Relaxed structures: Ir(001) on Y2Si2O7(110) (thortveitite structure)

The metal film is strained to fit the substrate, and the learned potential PET-MAD placed it. DFT then relaxed the substrate's upper half and the film's two nearest planes, with the rest of the film rigid.

The substrate's slab alone (42 O, 12 Si and 12 Y atoms), relaxed in r2SCAN+rVV10:
66
Lattice="-5.4163 5.6046 0 -8.7345 -5.6046 0 0 0 28.2842" pbc="T T F"
O -8.467 -4.874 5.5
O -9.166 0.73 5.5
O -4.449 0.73 5.5
O -11.657 -2.577 5.725
O -6.94 -2.577 5.725
O -7.64 3.027 5.725
Y -10.685 -0.68 6.073
Y -5.968 -0.68 6.073
Y -1.251 -0.68 6.073
Si -7.618 -3.858 6.428
Si -8.317 1.747 6.428
Si -3.6 1.747 6.428
O -11.913 0.748 7.148
O -7.196 0.748 7.148
O -2.479 0.748 7.148
O -8.536 -3.304 7.691
O -9.236 2.3 7.691
O -4.519 2.3 7.691
O -10.031 -1.093 8.093
O -5.314 -1.093 8.093
O -6.013 4.511 8.093
Si -9.162 -2.289 8.805
Si -4.444 -2.289 8.805
Si -5.144 3.315 8.805
Y -11.519 0.303 9.303
Y -6.802 0.303 9.303
Y -2.085 0.303 9.303
O -10.11 -3.239 9.723
O -5.394 -3.239 9.723
O -7.989 -1.587 9.692
O -3.272 -1.587 9.692
O -6.093 2.366 9.723
O -3.971 4.018 9.692
O -7.539 -4.576 10.86
O -8.239 1.028 10.86
O -3.522 1.028 10.86
O -10.401 -0.562 11.071
O -5.684 -0.562 11.071
O -0.967 -0.562 11.071
Y -11.548 -2.506 11.366
Y -6.831 -2.506 11.366
Y -7.531 3.099 11.366
Si -13.88 0.13 11.861
Si -9.163 0.13 11.861
Si -4.446 0.13 11.861
O -13.004 -1.055 12.581
O -8.287 -1.055 12.581
O -3.57 -1.055 12.581
O -9.002 -4.381 12.953
O -9.701 1.223 12.953
O -4.984 1.223 12.953
O -11.091 -2.905 13.512
O -6.374 -2.905 13.512
O -7.074 2.7 13.512
Si -9.942 -3.876 14.223
Si -10.641 1.728 14.223
Si -5.925 1.728 14.223
Y -12.301 -1.456 14.583
Y -7.584 -1.456 14.583
Y -2.867 -1.456 14.583
O -11.289 0.423 14.91
O -6.572 0.423 14.91
O -1.855 0.423 14.91
O -9.115 -2.854 15.165
O -9.815 2.751 15.165
O -5.098 2.751 15.165

The strained film alone (40 Ir atoms), relaxed in r2SCAN+rVV10:
40
Lattice="-5.4163 5.6046 0 -8.7345 -5.6046 0 0 0 28.2842" pbc="T T F"
Ir -9.623 -2.092 17.484
Ir -6.793 -2.092 17.484
Ir -3.963 -2.092 17.484
Ir -12.331 0.711 17.484
Ir -9.501 0.711 17.484
Ir -6.671 0.711 17.484
Ir -3.841 0.711 17.484
Ir -1.011 0.711 17.484
Ir -6.549 3.513 17.484
Ir -3.719 3.513 17.484
Ir -8.268 -3.493 19.223
Ir -10.977 -0.691 19.223
Ir -8.146 -0.691 19.223
Ir -5.316 -0.691 19.223
Ir -2.486 -0.691 19.223
Ir -10.854 2.111 19.223
Ir -8.024 2.111 19.223
Ir -5.194 2.111 19.223
Ir -2.364 2.111 19.223
Ir -5.072 4.914 19.223
Ir -9.621 -2.09 21.099
Ir -6.791 -2.09 21.099
Ir -3.961 -2.09 21.099
Ir -12.33 0.712 21.099
Ir -9.499 0.712 21.099
Ir -6.669 0.712 21.099
Ir -3.839 0.712 21.099
Ir -1.009 0.712 21.099
Ir -6.547 3.514 21.099
Ir -3.717 3.514 21.099
Ir -8.267 -3.492 23.016
Ir -10.976 -0.689 23.016
Ir -8.145 -0.689 23.016
Ir -5.315 -0.689 23.016
Ir -2.485 -0.689 23.016
Ir -10.854 2.113 23.016
Ir -8.023 2.113 23.016
Ir -5.193 2.113 23.016
Ir -2.363 2.113 23.016
Ir -5.071 4.915 23.016
